Relaxed structures: R-3 ZnPdF6(01-12) on 4H SiC(11-20)

2 cells of ZnPdF6(01-12) on 1 of SiC(11-20), with [01-1-1] along [1-100]; the film is strained by +3.4% and −0.4% in the plane and +0.0% along its normal. The learned potential PET-MAD placed the film on the substrate, for up to three pairs of terminations. DFT then relaxed up to 6 Å on each side of the interface, with the rest of the substrate held and the rest of the film rigid, and the same atoms of each slab alone.

The interface (48 C, 72 F, 12 Pd, 48 Si and 12 Zn atoms), relaxed in r2SCAN+rVV10:
192
Lattice="5.3243 0 0 0 10.0628 0 0 0 53.76" pbc="T T F"
C 2.645 1.851 7.27
C 2.679 6.88 7.274
C 0.902 4.351 7.351
C 4.418 9.383 7.353
Si 2.85 0.123 7.512
Si 1.081 2.62 7.539
Si 2.468 5.153 7.515
Si 4.242 7.652 7.541
C 5.302 1.866 8.808
Si 3.545 2.509 8.761
C 3.55 4.388 8.805
Si 5.302 5.022 8.786
C 0.02 6.898 8.808
Si 1.777 7.544 8.761
C 1.769 9.423 8.805
Si 0.018 10.053 8.789
C 2.665 1.886 10.346
C 2.658 6.919 10.344
Si 0.885 2.518 10.376
C 0.871 4.41 10.357
Si 2.649 5.029 10.372
Si 4.438 7.549 10.377
C 4.45 9.441 10.36
Si 2.672 10.06 10.373
C 5.322 1.882 11.897
Si 3.547 2.513 11.89
C 3.547 4.406 11.894
Si 5.322 5.027 11.896
C 0.002 6.913 11.897
Si 1.776 7.545 11.89
C 1.777 9.437 11.894
Si 0.002 10.059 11.896
C 2.662 1.884 13.431
Si 0.887 2.515 13.431
C 0.887 4.407 13.431
Si 2.662 5.03 13.431
C 2.662 6.916 13.431
Si 4.437 7.546 13.431
C 4.437 9.438 13.431
Si 2.662 10.062 13.431
C 0 1.884 14.968
Si 3.549 2.515 14.968
C 3.549 4.407 14.968
Si 0 5.03 14.968
C 0 6.916 14.968
Si 1.775 7.546 14.968
C 1.775 9.438 14.968
Si 0 10.062 14.968
C 2.662 1.884 16.505
Si 0.887 2.515 16.505
C 0.887 4.407 16.505
Si 2.662 5.03 16.505
C 2.662 6.916 16.505
Si 4.437 7.546 16.505
C 4.437 9.438 16.505
Si 2.662 10.062 16.505
C 0 1.884 18.042
Si 3.549 2.515 18.042
C 3.549 4.407 18.042
Si 0 5.03 18.042
C 0 6.916 18.042
Si 1.775 7.546 18.042
C 1.775 9.438 18.042
Si 0 10.062 18.042
C 2.667 1.882 19.578
Si 0.896 2.512 19.563
C 0.894 4.403 19.56
Si 2.665 5.028 19.586
C 2.661 6.918 19.586
Si 4.436 7.549 19.568
C 4.44 9.437 19.584
Si 2.662 10.059 19.607
C 0.011 1.878 21.079
Si 3.563 2.502 21.117
C 3.559 4.403 21.127
Si 0.008 5.024 21.086
C 5.323 6.909 21.086
Si 1.767 7.549 21.125
Si 5.321 10.06 21.135
C 1.777 9.438 21.177
Si 0.929 2.525 22.609
C 0.919 4.401 22.587
Si 4.417 7.544 22.596
C 2.678 1.873 22.658
Si 2.671 5.03 22.687
C 2.652 6.917 22.671
C 4.443 9.419 22.676
Si 2.671 10.051 22.775
C 5.254 1.831 23.94
Si 3.612 2.553 24.146
Si 5.31 4.962 24.076
C 0.017 6.823 24.052
Si 0.024 0.046 24.211
C 3.594 4.388 24.183
Si 1.73 7.522 24.175
C 1.723 9.366 24.359
F 4.636 7.273 25.219
F 0.833 4.374 25.307
F 2.906 1.957 25.437
F 4.351 9.767 25.396
F 2.204 6.662 25.476
Pd 3.314 4.992 26.149
F 0.815 1.265 26.196
Pd 2.17 9.836 26.468
F 4.272 3.421 26.842
F 3.186 8.206 26.982
F 0.575 8.623 27.058
Zn 0.741 2.9 27.247
F 1.787 4.296 27.712
Zn 4.62 7.531 27.966
F 3.056 0.367 28.329
F 3.732 5.832 28.383
F 0.888 6.572 28.64
F 0.658 1.548 28.671
F 5.236 8.824 29.674
F 0.004 3.865 29.779
F 2.676 8.19 29.829
F 2.67 3.142 29.882
Zn 3.641 4.885 30.209
Zn 3.607 9.975 30.191
Pd 0.996 2.319 30.386
Pd 1.026 7.339 30.377
F 1.966 0.747 30.894
F 4.684 1.477 30.884
F 1.966 5.778 30.894
F 4.684 6.508 30.884
F 1.25 3.079 32.104
F 1.25 8.11 32.104
F 3.885 4.087 32.183
F 3.885 9.118 32.183
F 0.441 0.663 33.395
F 3.163 1.39 33.389
F 0.441 5.694 33.395
F 3.163 6.422 33.389
Zn 1.461 2.326 33.937
Pd 4.124 4.843 33.936
Zn 1.461 7.357 33.937
Pd 4.124 9.874 33.936
F 5.087 3.263 34.479
F 2.48 3.992 34.469
F 5.087 8.294 34.479
F 2.48 9.024 34.469
F 4.371 0.563 35.689
F 4.371 5.595 35.689
F 1.681 1.571 35.767
F 1.681 6.603 35.767
F 3.562 3.179 36.98
F 0.959 3.906 36.974
F 3.562 8.21 36.98
F 0.959 8.937 36.974
Pd 1.92 2.327 37.521
Zn 4.582 4.841 37.522
Pd 1.92 7.358 37.521
Zn 4.582 9.873 37.522
F 2.883 0.747 38.064
F 0.277 1.477 38.054
F 2.883 5.778 38.064
F 0.277 6.508 38.054
F 2.167 3.079 39.274
F 2.167 8.11 39.274
F 4.802 4.087 39.352
F 4.802 9.118 39.352
F 1.358 0.663 40.565
F 4.08 1.39 40.559
F 1.358 5.694 40.565
F 4.08 6.422 40.559
Zn 2.381 2.314 41.137
Pd 5.04 4.848 41.096
Zn 2.381 7.345 41.137
Pd 5.04 9.879 41.096
F 3.405 3.987 41.649
F 3.405 9.019 41.649
F 0.697 3.288 41.67
F 0.697 8.319 41.67
F 5.276 0.618 42.827
F 5.276 5.649 42.827
F 2.599 1.589 42.979
F 2.599 6.621 42.979
F 4.44 3.22 44.304
F 1.766 3.867 44.322
F 4.44 8.252 44.304
F 1.766 8.898 44.322
Zn 0.116 4.894 44.62
Zn 0.116 9.925 44.62
Pd 2.804 2.309 44.806
Pd 2.804 7.341 44.806
F 3.841 0.754 45.316
F 1.186 1.375 45.323
F 3.841 5.785 45.316
F 1.186 6.406 45.323
F 2.996 2.996 46.521
F 2.996 8.027 46.521

The strained slab of R-3 ZnPdF6(01-12) alone (72 F, 12 Pd and 12 Zn atoms), relaxed in r2SCAN+rVV10:
96
Lattice="5.3243 0 0 0 10.0628 0 0 0 35.84" pbc="T T F"
F 3.096 4.205 7.124
F 3.097 9.237 7.125
F 4.905 0.764 8.339
F 4.905 5.796 8.338
F 2.264 1.399 8.359
F 2.264 6.43 8.36
Pd 3.289 4.867 8.852
Pd 3.289 9.898 8.852
Zn 0.647 2.279 9.046
Zn 0.646 7.31 9.046
F 4.318 3.301 9.321
F 1.655 3.956 9.339
F 4.318 8.333 9.323
F 1.654 8.988 9.34
F 3.507 0.53 10.681
F 3.507 5.561 10.68
F 0.829 1.515 10.831
F 0.829 6.546 10.832
F 2.691 3.167 12.007
F 0.086 3.868 11.988
F 2.691 8.198 12.007
F 0.086 8.9 11.988
Zn 3.72 4.84 12.513
Zn 3.72 9.871 12.513
Pd 1.06 2.31 12.56
Pd 1.06 7.341 12.56
F 2.023 0.738 13.089
F 4.74 1.468 13.079
F 2.023 5.77 13.089
F 4.74 6.5 13.079
F 1.307 3.071 14.299
F 1.307 8.102 14.299
F 3.942 4.078 14.378
F 3.942 9.11 14.378
F 0.498 0.655 15.59
F 3.219 1.382 15.585
F 0.498 5.686 15.59
F 3.219 6.413 15.585
Zn 1.518 2.317 16.133
Pd 4.181 4.834 16.131
Zn 1.518 7.349 16.133
Pd 4.181 9.866 16.131
F 5.144 3.254 16.674
F 2.537 3.984 16.664
F 5.144 8.286 16.674
F 2.537 9.015 16.664
F 4.428 0.555 17.884
F 4.428 5.586 17.884
F 1.738 1.563 17.963
F 1.738 6.594 17.963
F 3.619 3.17 19.175
F 1.016 3.897 19.17
F 3.619 8.202 19.175
F 1.016 8.929 19.17
Pd 1.977 2.318 19.716
Zn 4.639 4.833 19.718
Pd 1.977 7.35 19.716
Zn 4.639 9.864 19.718
F 0.333 1.468 20.249
F 0.333 6.5 20.249
F 2.94 0.738 20.259
F 2.94 5.77 20.259
F 2.224 3.071 21.469
F 4.859 4.078 21.548
F 2.224 8.102 21.469
F 4.859 9.11 21.548
F 1.415 0.655 22.76
F 4.137 1.382 22.755
F 1.415 5.686 22.76
F 4.137 6.413 22.755
Zn 2.438 2.305 23.333
Pd 5.097 4.839 23.291
Zn 2.438 7.337 23.333
Pd 5.097 9.871 23.291
F 3.462 3.979 23.844
F 3.462 9.01 23.844
F 0.753 3.279 23.866
F 0.753 8.31 23.866
F 0.008 0.61 25.023
F 0.008 5.641 25.023
F 2.656 1.581 25.174
F 2.656 6.612 25.174
F 4.497 3.212 26.5
F 1.823 3.858 26.517
F 4.497 8.243 26.5
F 1.823 8.889 26.517
Zn 0.173 4.886 26.815
Zn 0.173 9.917 26.815
Pd 2.861 2.301 27.001
Pd 2.861 7.332 27.001
F 3.898 0.745 27.512
F 1.243 1.366 27.519
F 3.898 5.777 27.512
F 1.243 6.397 27.519
F 3.053 2.987 28.717
F 3.053 8.019 28.717
